Relaxed structures: GaAs/In0.5Al0.5As0.5625P0.4375 on In0.5Al0.5As0.5625P0.4375(001)

Each layer is strained to the substrate's lattice, and an alloy is one quasirandom cell.

Bulk GaAs, strained in its (001) plane (GaAs), relaxed in r2SCAN+rVV10:
{"group": "I-4m2", "cell": {"a": 4.093, "c": 5.525}, "sites": [["As", "2d", 0, 0.5, 0.75], ["Ga", "2a", 0, 0, 0]]}

Bulk In0.5Al0.5As0.5625P0.4375, strained in its (001) plane (8 Al, 9 As, 8 In and 7 P atoms), relaxed in r2SCAN+rVV10:
32
Lattice="8.1855 0 0 0 8.1855 0 0 0 11.5357" pbc="T T T"
In 0.039 8.106 0.616
In 4.02 4.134 0.731
In 0.078 4.178 0.682
Al 4.056 8.146 0.668
As 6.049 8.168 2.067
As 6.159 4.105 2.191
As 2.141 8.059 2.189
P 2.032 4.217 2.307
In 6.15 2.01 3.7
In 2.039 2.056 3.659
Al 2.069 6.124 3.707
In 6.106 6.171 3.743
P 0.115 6.232 5.066
P 0.013 1.956 5.179
P 3.967 6.122 5.171
As 4.083 2.066 5.292
In 0.034 4.128 6.54
Al 4.051 8.105 6.509
Al 0.044 8.153 6.458
Al 4.061 4.18 6.586
As 6.154 8.057 7.797
P 6.043 4.215 7.9
As 2.034 8.172 7.916
P 2.147 4.11 8.009
Al 2.079 2.068 9.269
In 6.098 2.059 9.269
Al 2.029 6.12 9.308
Al 6.159 6.116 9.305
P 0.006 6.113 10.57
As 0.108 2.074 10.685
As 4.089 6.225 10.682
As 3.973 1.963 10.803

A superlattice of the two layers (10 Al, 37 As, 24 Ga, 14 In and 11 P atoms), relaxed in r2SCAN:
96
Lattice="8.1855 0 0 0 8.1855 0 0 0 33.8829" pbc="T T T"
Ga 0.016 4.105 0.697
Ga 0.03 8.167 0.714
Ga 4.075 4.15 0.751
Ga 4.063 8.125 0.754
As 2.033 4.1 2.119
As 6.15 4.116 2.079
As 2.036 8.175 2.136
As 6.148 8.158 2.076
Ga 6.14 2.043 3.435
Ga 2.044 2.048 3.48
Ga 2.033 6.135 3.502
Ga 6.15 6.139 3.48
As 4.102 2.047 4.837
As 8.175 2.046 4.84
As 4.097 6.137 4.851
As 8.179 6.138 4.871
Ga 4.096 0.002 6.222
Ga 8.182 0.005 6.227
Ga 4.097 4.09 6.221
Ga 8.181 4.086 6.227
As 2.046 0.003 7.597
As 6.14 0.002 7.601
As 2.047 4.09 7.594
As 6.139 4.091 7.598
Ga 2.046 2.048 8.972
Ga 6.141 2.049 8.97
Ga 2.045 6.138 8.971
Ga 6.141 6.137 8.969
As 4.096 2.048 10.336
As 8.183 2.052 10.349
As 4.096 6.139 10.341
As 8.182 6.134 10.353
Ga 4.1 0.005 11.71
Ga 8.18 0.004 11.717
Ga 4.096 4.089 11.711
Ga 8.183 4.09 11.742
As 2.051 0.006 13.067
As 6.136 0.011 13.1
As 2.066 4.09 13.096
As 6.12 4.085 13.114
Ga 2.067 6.154 14.442
Ga 2.064 2.035 14.462
Ga 6.122 2.044 14.51
Ga 6.117 6.145 14.469
As 0.026 2.061 15.821
As 0.012 6.136 15.767
As 4.065 1.971 15.898
As 4.08 6.221 15.86
Al 4.068 8.171 17.34
In 0.072 4.128 17.403
In 4.032 4.114 17.408
In 0.03 8.165 17.372
As 6.028 8.177 18.78
As 6.149 4.096 18.896
As 2.165 8.081 18.876
P 2.048 4.199 18.99
In 6.134 2.01 20.409
In 2.056 2.058 20.361
Al 2.076 6.123 20.372
In 6.104 6.169 20.431
P 0.122 6.234 21.731
P 3.963 6.121 21.846
P 0.016 1.957 21.857
As 4.081 2.068 21.999
Al 0.048 8.153 23.124
In 0.036 4.131 23.207
Al 4.05 8.099 23.184
Al 4.061 4.187 23.263
As 6.156 8.055 24.455
P 6.044 4.216 24.564
As 2.033 8.171 24.578
P 2.148 4.112 24.674
Al 2.079 2.068 25.92
In 6.09 2.055 25.925
Al 2.029 6.121 25.96
Al 6.158 6.117 25.957
P 0.006 6.113 27.203
As 0.108 2.076 27.323
As 4.087 6.232 27.327
As 3.965 1.958 27.458
In 0.078 4.184 28.845
In 0.042 8.104 28.773
In 4.017 4.141 28.899
Al 4.049 8.141 28.858
As 6.064 8.16 30.225
As 6.16 4.108 30.34
As 2.12 8.043 30.365
P 2.027 4.228 30.468
In 6.179 2.009 31.834
In 2.01 2.06 31.789
Al 2.05 6.115 31.893
In 6.126 6.165 31.896
P 0.015 2.03 33.348
P 3.989 6.137 33.298
P 0.096 6.15 33.276
As 4.081 2.043 33.356
